Relaxed structures: Pnnm RuSb2(010) on P21/c Ca3WO6(001)

5 cells of RuSb2(010) on 3 of Ca3WO6(001), with [100] along [010]; the film is strained by +3.4% and −2.5% in the plane and +0.6% along its normal. The learned potential PET-MAD placed the film on the substrate, for up to three pairs of terminations. DFT then relaxed up to 6 Å on each side of the interface, with the rest of the substrate held and the rest of the film rigid, and the same atoms of each slab alone.

The interface (45 Ca, 90 O, 35 Ru, 70 Sb and 15 W atoms), relaxed in r2SCAN+rVV10:
255
Lattice="0 5.8114 0 -16.5544 0 0 0 0 56" pbc="T T F"
O -15.606 4.418 6.536
O -10.088 4.418 6.536
O -4.57 4.418 6.536
O -14.919 1.131 7.066
O -9.401 1.131 7.066
O -3.882 1.131 7.066
Ca -13.762 3.073 7.105
Ca -8.244 3.073 7.105
Ca -2.726 3.073 7.105
W -16.267 5.799 7.504
W -10.748 5.799 7.504
W -5.23 5.799 7.504
O -11.954 1.487 7.699
O -6.436 1.487 7.699
O -0.918 1.487 7.699
O -12.36 4.713 7.811
O -6.842 4.713 7.811
O -1.324 4.713 7.811
Ca -13.49 0.414 9.165
Ca -7.972 0.414 9.165
Ca -2.453 0.414 9.165
Ca -11.102 3.156 9.225
Ca -5.584 3.156 9.225
Ca -0.066 3.156 9.225
O -15.659 5.412 9.175
O -10.141 5.412 9.175
O -4.623 5.412 9.175
O -14.311 2.666 9.41
O -8.793 2.666 9.41
O -3.275 2.666 9.41
O -12.756 4.499 10.704
O -7.238 4.499 10.704
O -1.72 4.499 10.704
O -12.152 1.844 10.785
O -6.634 1.844 10.785
O -1.116 1.844 10.785
W -13.715 2.919 11.22
W -8.197 2.919 11.22
W -2.679 2.919 11.22
Ca -16.463 5.791 11.294
Ca -10.945 5.791 11.294
Ca -5.427 5.791 11.294
O -15.27 3.922 11.641
O -9.752 3.922 11.641
O -4.234 3.922 11.641
O -14.618 1.302 11.803
O -9.1 1.302 11.803
O -3.582 1.302 11.803
O -13.069 3.217 13.032
O -7.551 3.217 13.032
O -2.033 3.217 13.032
Ca -16.376 2.558 13.18
Ca -10.858 2.558 13.18
Ca -5.34 2.558 13.18
Ca -13.802 5.464 13.277
Ca -8.284 5.464 13.277
Ca -2.766 5.464 13.277
O -11.591 0.311 13.426
O -6.073 0.311 13.426
O -0.555 0.311 13.426
O -15.56 4.208 14.654
O -10.042 4.208 14.654
O -4.524 4.208 14.654
O -14.908 1.016 14.816
O -9.39 1.016 14.816
O -3.872 1.016 14.816
W -16.481 0 15.22
W -10.963 0 15.22
W -5.445 0 15.22
Ca -13.722 2.906 15.22
Ca -8.204 2.906 15.22
Ca -2.686 2.906 15.22
O -12.536 4.796 15.625
O -7.018 4.796 15.625
O -1.5 4.796 15.625
O -11.884 1.604 15.787
O -6.365 1.604 15.787
O -0.847 1.604 15.787
O -15.853 5.5 17.015
O -10.335 5.5 17.015
O -4.817 5.5 17.015
Ca -13.642 0.348 17.164
Ca -8.123 0.348 17.164
Ca -2.605 0.348 17.164
Ca -11.068 3.253 17.26
Ca -5.549 3.253 17.26
Ca -0.031 3.253 17.26
O -14.374 2.595 17.409
O -8.856 2.595 17.409
O -3.338 2.595 17.409
O -12.825 4.51 18.638
O -7.307 4.51 18.638
O -1.789 4.51 18.638
O -12.173 1.89 18.8
O -6.655 1.89 18.8
O -1.137 1.89 18.8
Ca -16.505 0 19.204
Ca -10.987 0 19.204
Ca -5.469 0 19.204
W -13.746 2.906 19.204
W -8.228 2.906 19.204
W -2.71 2.906 19.204
O -15.319 3.922 19.608
O -9.801 3.922 19.608
O -4.283 3.922 19.608
O -14.667 1.302 19.77
O -9.149 1.302 19.77
O -3.631 1.302 19.77
O -13.16 3.197 21.024
O -7.612 3.225 21.016
O -2.043 3.247 20.966
Ca -16.391 2.527 21.075
Ca -10.929 2.571 21.13
Ca -5.395 2.561 21.102
Ca -13.851 5.449 21.226
O -0.649 0.313 21.348
Ca -8.398 5.478 21.28
Ca -2.833 5.489 21.273
O -11.647 0.263 21.404
O -6.153 0.295 21.418
O -15.67 4.19 22.51
O -10.111 4.201 22.649
O -4.57 4.204 22.616
O -14.986 1.04 22.704
O -9.571 1.165 22.76
O -4.008 1.168 22.751
W -16.511 0.011 23.144
Ca -2.616 2.892 23.055
W -11.06 0.065 23.242
W -5.508 0.051 23.229
Ca -8.189 2.92 23.252
Ca -13.937 2.946 23.353
O -1.608 4.85 23.591
O -0.892 1.585 23.71
O -12.597 4.768 23.725
O -7.038 4.818 23.733
O -12.11 1.56 23.796
O -6.443 1.601 23.835
Ca -10.913 3.269 24.728
Ca -5.048 3.241 24.753
O -15.87 5.386 24.843
O -10.279 5.516 24.9
O -4.69 5.525 24.886
Ca -0.375 3.365 25.029
Ca -2.578 0.401 25.237
Ca -13.8 0.341 25.296
Ca -8.124 0.327 25.353
O -2.824 2.71 25.424
O -14.931 2.368 25.511
O -8.943 2.483 25.485
Sb -5.967 2.684 27.444
Sb -12.248 2.782 27.359
Sb -15.268 2.798 27.494
Sb -9.009 2.905 27.474
Sb -2.53 3.18 27.515
Ru -0.4 4.567 28.181
Ru -13.747 4.626 28.436
Ru -10.706 4.633 28.39
Ru -4.503 4.582 28.385
Ru -7.439 4.651 28.416
Sb -2.418 0.449 29.035
Sb -15.537 0.562 29.284
Sb -9.043 0.628 29.299
Sb -12.264 0.692 29.353
Sb -5.814 0.673 29.39
Sb -0.724 3.617 30.617
Sb -10.681 3.633 30.744
Sb -4.081 3.612 30.717
Sb -13.947 3.624 30.783
Sb -7.376 3.64 30.768
Ru -15.645 1.782 31.609
Ru -9.02 1.802 31.631
Ru -2.369 1.773 31.553
Ru -12.303 1.795 31.682
Ru -5.753 1.795 31.691
Sb -13.985 5.775 32.612
Sb -10.675 5.775 32.612
Sb -7.364 5.775 32.612
Sb -4.053 5.775 32.612
Sb -0.742 5.775 32.612
Sb -15.642 2.87 34.057
Sb -12.331 2.87 34.057
Sb -9.02 2.87 34.057
Sb -5.709 2.87 34.057
Sb -2.398 2.87 34.057
Ru -13.987 4.713 35.018
Ru -10.676 4.713 35.018
Ru -7.365 4.713 35.018
Ru -4.054 4.713 35.018
Ru -0.743 4.713 35.018
Sb -15.641 0.746 35.979
Sb -12.331 0.746 35.979
Sb -9.02 0.746 35.979
Sb -5.709 0.746 35.979
Sb -2.398 0.746 35.979
Sb -13.986 3.651 37.424
Sb -10.675 3.651 37.424
Sb -7.364 3.651 37.424
Sb -4.053 3.651 37.424
Sb -0.743 3.651 37.424
Ru -15.642 1.808 38.385
Ru -12.331 1.808 38.385
Ru -9.02 1.808 38.385
Ru -5.71 1.808 38.385
Ru -2.399 1.808 38.385
Sb -13.985 5.775 39.346
Sb -10.675 5.775 39.346
Sb -7.364 5.775 39.346
Sb -4.053 5.775 39.346
Sb -0.742 5.775 39.346
Sb -15.642 2.87 40.791
Sb -12.331 2.87 40.791
Sb -9.02 2.87 40.791
Sb -5.709 2.87 40.791
Sb -2.398 2.87 40.791
Ru -13.987 4.713 41.752
Ru -10.676 4.713 41.752
Ru -7.365 4.713 41.752
Ru -4.054 4.713 41.752
Ru -0.743 4.713 41.752
Sb -15.641 0.746 42.713
Sb -12.331 0.746 42.713
Sb -9.02 0.746 42.713
Sb -5.709 0.746 42.713
Sb -2.398 0.746 42.713
Sb -13.986 3.651 44.158
Sb -10.675 3.651 44.158
Sb -7.364 3.651 44.158
Sb -4.053 3.651 44.158
Sb -0.743 3.651 44.158
Ru -15.646 1.817 45.124
Ru -12.335 1.817 45.124
Ru -9.024 1.817 45.124
Ru -5.713 1.817 45.124
Ru -2.402 1.817 45.124
Sb -13.988 5.788 46.057
Sb -10.677 5.788 46.057
Sb -7.366 5.788 46.057
Sb -4.055 5.788 46.057
Sb -0.745 5.788 46.057
Sb -15.637 2.882 47.567
Sb -12.327 2.882 47.567
Sb -9.016 2.882 47.567
Sb -5.705 2.882 47.567
Sb -2.394 2.882 47.567
Ru -13.983 4.799 48.378
Ru -10.672 4.799 48.378
Ru -7.362 4.799 48.378
Ru -4.051 4.799 48.378
Ru -0.74 4.799 48.378
Sb -15.643 0.746 49.537
Sb -12.332 0.746 49.537
Sb -9.021 0.746 49.537
Sb -5.71 0.746 49.537
Sb -2.399 0.746 49.537

The strained slab of Pnnm RuSb2(010) alone (35 Ru and 70 Sb atoms), relaxed in r2SCAN+rVV10:
105
Lattice="0 5.8114 0 -16.5544 0 0 0 0 35.84" pbc="T T F"
Sb -15.606 2.931 6.805
Sb -12.295 2.931 6.805
Sb -8.984 2.931 6.805
Sb -5.673 2.931 6.805
Sb -2.363 2.931 6.805
Ru -13.949 4.688 7.955
Ru -10.638 4.688 7.955
Ru -7.327 4.688 7.955
Ru -4.016 4.688 7.955
Ru -0.705 4.688 7.955
Sb -15.605 0.789 8.758
Sb -12.294 0.789 8.758
Sb -8.983 0.789 8.758
Sb -5.672 0.789 8.758
Sb -2.361 0.789 8.758
Sb -13.949 3.679 10.248
Sb -10.639 3.679 10.248
Sb -7.328 3.679 10.248
Sb -4.017 3.679 10.248
Sb -0.706 3.679 10.248
Ru -15.605 1.849 11.189
Ru -12.294 1.849 11.189
Ru -8.983 1.849 11.189
Ru -5.672 1.849 11.189
Ru -2.361 1.849 11.189
Sb -13.949 0.019 12.147
Sb -10.638 0.019 12.147
Sb -7.327 0.019 12.147
Sb -4.017 0.019 12.147
Sb -0.706 0.019 12.147
Sb -15.605 2.925 13.592
Sb -12.294 2.925 13.592
Sb -8.983 2.925 13.592
Sb -5.673 2.925 13.592
Sb -2.362 2.925 13.592
Ru -13.951 4.768 14.554
Ru -10.64 4.768 14.554
Ru -7.329 4.768 14.554
Ru -4.018 4.768 14.554
Ru -0.707 4.768 14.554
Sb -15.605 0.801 15.514
Sb -12.294 0.801 15.514
Sb -8.983 0.801 15.514
Sb -5.673 0.801 15.514
Sb -2.362 0.801 15.514
Sb -13.95 3.706 16.96
Sb -10.639 3.706 16.96
Sb -7.328 3.706 16.96
Sb -4.017 3.706 16.96
Sb -0.706 3.706 16.96
Ru -15.606 1.863 17.921
Ru -12.295 1.863 17.921
Ru -8.984 1.863 17.921
Ru -5.673 1.863 17.921
Ru -2.362 1.863 17.921
Sb -13.949 0.019 18.881
Sb -10.638 0.019 18.881
Sb -7.327 0.019 18.881
Sb -4.017 0.019 18.881
Sb -0.706 0.019 18.881
Sb -15.605 2.925 20.327
Sb -12.294 2.925 20.327
Sb -8.983 2.925 20.327
Sb -5.673 2.925 20.327
Sb -2.362 2.925 20.327
Ru -13.951 4.768 21.288
Ru -10.64 4.768 21.288
Ru -7.329 4.768 21.288
Ru -4.018 4.768 21.288
Ru -0.707 4.768 21.288
Sb -15.605 0.801 22.249
Sb -12.294 0.801 22.249
Sb -8.983 0.801 22.249
Sb -5.673 0.801 22.249
Sb -2.362 0.801 22.249
Sb -13.95 3.706 23.694
Sb -10.639 3.706 23.694
Sb -7.328 3.706 23.694
Sb -4.017 3.706 23.694
Sb -0.706 3.706 23.694
Ru -15.61 1.872 24.659
Ru -12.299 1.872 24.659
Ru -8.988 1.872 24.659
Ru -5.677 1.872 24.659
Ru -2.366 1.872 24.659
Sb -13.952 0.031 25.593
Sb -10.641 0.031 25.593
Sb -7.33 0.031 25.593
Sb -4.019 0.031 25.593
Sb -0.708 0.031 25.593
Sb -15.601 2.937 27.102
Sb -12.29 2.937 27.102
Sb -8.979 2.937 27.102
Sb -5.669 2.937 27.102
Sb -2.358 2.937 27.102
Ru -13.947 4.854 27.914
Ru -10.636 4.854 27.914
Ru -7.325 4.854 27.914
Ru -4.014 4.854 27.914
Ru -0.704 4.854 27.914
Sb -15.607 0.801 29.073
Sb -12.296 0.801 29.073
Sb -8.985 0.801 29.073
Sb -5.674 0.801 29.073
Sb -2.363 0.801 29.073

The interface (45 Ca, 90 O, 35 Ru, 70 Sb and 15 W atoms), relaxed in r2SCAN+rVV10:
255
Lattice="0 5.8114 0 -16.5544 0 0 0 0 56" pbc="T T F"
O -15.882 5.48 6.598
O -10.364 5.48 6.598
O -4.846 5.48 6.598
Ca -13.874 0.311 6.938
Ca -8.356 0.311 6.938
Ca -2.838 0.311 6.938
O -14.165 2.595 6.919
O -8.647 2.595 6.919
O -3.129 2.595 6.919
Ca -16.302 3.37 6.963
Ca -10.784 3.37 6.963
Ca -5.266 3.37 6.963
O -12.785 4.553 8.214
O -7.267 4.553 8.214
O -1.749 4.553 8.214
O -11.997 1.985 8.397
O -6.479 1.985 8.397
O -0.961 1.985 8.397
Ca -16.481 0.022 8.725
Ca -10.963 0.022 8.725
Ca -5.445 0.022 8.725
W -13.625 2.909 8.72
W -8.107 2.909 8.72
W -2.589 2.909 8.72
O -15.255 3.881 9.102
O -9.737 3.881 9.102
O -4.219 3.881 9.102
O -14.523 1.234 9.203
O -9.005 1.234 9.203
O -3.487 1.234 9.203
O -13.078 3.202 10.548
O -7.56 3.202 10.548
O -2.042 3.202 10.548
Ca -16.372 2.562 10.674
Ca -10.854 2.562 10.674
Ca -5.335 2.562 10.674
Ca -13.797 5.456 10.772
Ca -8.279 5.456 10.772
Ca -2.761 5.456 10.772
O -11.591 0.319 10.932
O -6.073 0.319 10.932
O -0.554 0.319 10.932
O -15.56 4.208 12.15
O -10.042 4.208 12.15
O -4.524 4.208 12.15
O -14.908 1.016 12.312
O -9.39 1.016 12.312
O -3.872 1.016 12.312
W -16.481 0 12.716
W -10.963 0 12.716
W -5.445 0 12.716
Ca -13.722 2.906 12.716
Ca -8.204 2.906 12.716
Ca -2.686 2.906 12.716
O -12.536 4.796 13.12
O -7.018 4.796 13.12
O -1.5 4.796 13.12
O -11.884 1.604 13.283
O -6.365 1.604 13.283
O -0.847 1.604 13.283
O -15.853 5.5 14.511
O -10.335 5.5 14.511
O -4.817 5.5 14.511
Ca -13.642 0.348 14.66
Ca -8.123 0.348 14.66
Ca -2.605 0.348 14.66
Ca -11.068 3.253 14.756
Ca -5.549 3.253 14.756
Ca -0.031 3.253 14.756
O -14.374 2.595 14.905
O -8.856 2.595 14.905
O -3.338 2.595 14.905
O -12.825 4.51 16.133
O -7.307 4.51 16.133
O -1.789 4.51 16.133
O -12.173 1.89 16.295
O -6.655 1.89 16.295
O -1.137 1.89 16.295
Ca -16.505 0 16.7
Ca -10.987 0 16.7
Ca -5.469 0 16.7
W -13.746 2.906 16.7
W -8.228 2.906 16.7
W -2.71 2.906 16.7
O -15.319 3.922 17.104
O -9.801 3.922 17.104
O -4.283 3.922 17.104
O -14.667 1.302 17.266
O -9.149 1.302 17.266
O -3.631 1.302 17.266
O -13.118 3.217 18.495
O -7.6 3.217 18.495
O -2.082 3.217 18.495
Ca -16.425 2.558 18.643
Ca -10.907 2.558 18.643
Ca -5.389 2.558 18.643
Ca -13.851 5.464 18.74
Ca -8.333 5.464 18.74
Ca -2.815 5.464 18.74
O -11.64 0.311 18.888
O -6.122 0.311 18.888
O -0.604 0.311 18.888
O -15.609 4.208 20.117
O -10.091 4.208 20.117
O -4.573 4.208 20.117
O -14.978 1.035 20.191
O -9.414 0.976 20.287
O -3.933 1.018 20.305
Ca -13.742 2.865 20.616
Ca -8.302 2.875 20.631
Ca -2.708 2.911 20.625
W -16.51 0.031 20.677
W -11.015 0.003 20.71
W -5.488 5.81 20.696
O -7.045 4.729 21.091
O -12.574 4.78 21.118
O -1.546 4.793 21.054
O -11.892 1.616 21.21
O -6.48 1.561 21.239
O -0.931 1.623 21.198
O -10.384 5.523 22.528
O -4.893 5.517 22.525
O -15.939 5.629 22.472
Ca -8.134 0.237 22.644
Ca -2.616 0.284 22.594
Ca -5.763 3.289 22.601
O -14.434 2.48 22.693
Ca -0.035 3.334 22.655
Ca -13.657 0.209 22.786
O -3.551 2.741 22.77
Ca -11.187 3.259 22.752
O -8.964 2.613 22.851
O -1.732 4.452 23.981
O -1.244 1.864 24.055
O -12.681 4.371 24.122
O -7.253 4.406 24.075
O -12.3 1.778 24.153
O -6.715 1.802 24.191
W -13.896 2.858 24.444
W -2.76 2.878 24.392
W -8.255 2.785 24.551
O -15.301 4.037 24.582
Ca -16.533 0.108 24.827
Ca -10.986 0.097 24.839
Ca -5.399 0.027 24.917
O -3.579 1.391 25.074
O -14.702 1.406 25.212
O -9.795 3.874 25.248
O -9.043 1.325 25.291
O -3.856 4 25.502
Sb -7.183 3.717 27.189
Sb -0.343 3.678 27.203
Sb -13.583 3.756 27.217
Sb -10.286 3.814 27.302
Sb -3.733 4.115 27.607
Ru -11.97 5.563 28.242
Ru -15.168 5.533 28.276
Ru -5.78 5.538 28.293
Ru -8.741 5.593 28.298
Ru -1.669 5.559 28.322
Sb -3.726 1.415 28.992
Sb -13.601 1.618 29.16
Sb -10.354 1.552 29.187
Sb -0.273 1.644 29.206
Sb -7.098 1.676 29.196
Sb -15.262 4.57 30.611
Sb -11.989 4.58 30.608
Sb -8.663 4.59 30.63
Sb -5.377 4.574 30.621
Sb -1.991 4.566 30.62
Ru -13.604 2.737 31.542
Ru -3.697 2.724 31.464
Ru -10.336 2.76 31.503
Ru -7.033 2.748 31.559
Ru -0.333 2.738 31.566
Sb -15.275 0.916 32.502
Sb -11.964 0.916 32.502
Sb -8.653 0.916 32.502
Sb -5.343 0.916 32.502
Sb -2.032 0.916 32.502
Sb -13.62 3.822 33.947
Sb -10.309 3.822 33.947
Sb -6.998 3.822 33.947
Sb -3.688 3.822 33.947
Sb -0.377 3.822 33.947
Ru -15.277 5.665 34.909
Ru -11.966 5.665 34.909
Ru -8.655 5.665 34.909
Ru -5.344 5.665 34.909
Ru -2.033 5.665 34.909
Sb -13.62 1.698 35.869
Sb -10.309 1.698 35.869
Sb -6.998 1.698 35.869
Sb -3.688 1.698 35.869
Sb -0.377 1.698 35.869
Sb -15.276 4.603 37.315
Sb -11.965 4.603 37.315
Sb -8.654 4.603 37.315
Sb -5.343 4.603 37.315
Sb -2.032 4.603 37.315
Ru -13.621 2.759 38.276
Ru -10.31 2.759 38.276
Ru -6.999 2.759 38.276
Ru -3.688 2.759 38.276
Ru -0.377 2.759 38.276
Sb -15.275 0.916 39.237
Sb -11.964 0.916 39.237
Sb -8.653 0.916 39.237
Sb -5.343 0.916 39.237
Sb -2.032 0.916 39.237
Sb -13.62 3.822 40.682
Sb -10.309 3.822 40.682
Sb -6.998 3.822 40.682
Sb -3.688 3.822 40.682
Sb -0.377 3.822 40.682
Ru -15.277 5.665 41.643
Ru -11.966 5.665 41.643
Ru -8.655 5.665 41.643
Ru -5.344 5.665 41.643
Ru -2.033 5.665 41.643
Sb -13.62 1.698 42.604
Sb -10.309 1.698 42.604
Sb -6.998 1.698 42.604
Sb -3.688 1.698 42.604
Sb -0.377 1.698 42.604
Sb -15.276 4.603 44.049
Sb -11.965 4.603 44.049
Sb -8.654 4.603 44.049
Sb -5.343 4.603 44.049
Sb -2.032 4.603 44.049
Ru -13.625 2.768 45.014
Ru -10.314 2.768 45.014
Ru -7.003 2.768 45.014
Ru -3.692 2.768 45.014
Ru -0.381 2.768 45.014
Sb -15.278 0.928 45.948
Sb -11.967 0.928 45.948
Sb -8.656 0.928 45.948
Sb -5.345 0.928 45.948
Sb -2.034 0.928 45.948
Sb -13.616 3.833 47.457
Sb -10.306 3.833 47.457
Sb -6.995 3.833 47.457
Sb -3.684 3.833 47.457
Sb -0.373 3.833 47.457
Ru -15.273 5.75 48.269
Ru -11.962 5.75 48.269
Ru -8.651 5.75 48.269
Ru -5.34 5.75 48.269
Ru -2.03 5.75 48.269
Sb -13.622 1.698 49.428
Sb -10.311 1.698 49.428
Sb -7 1.698 49.428
Sb -3.689 1.698 49.428
Sb -0.378 1.698 49.428
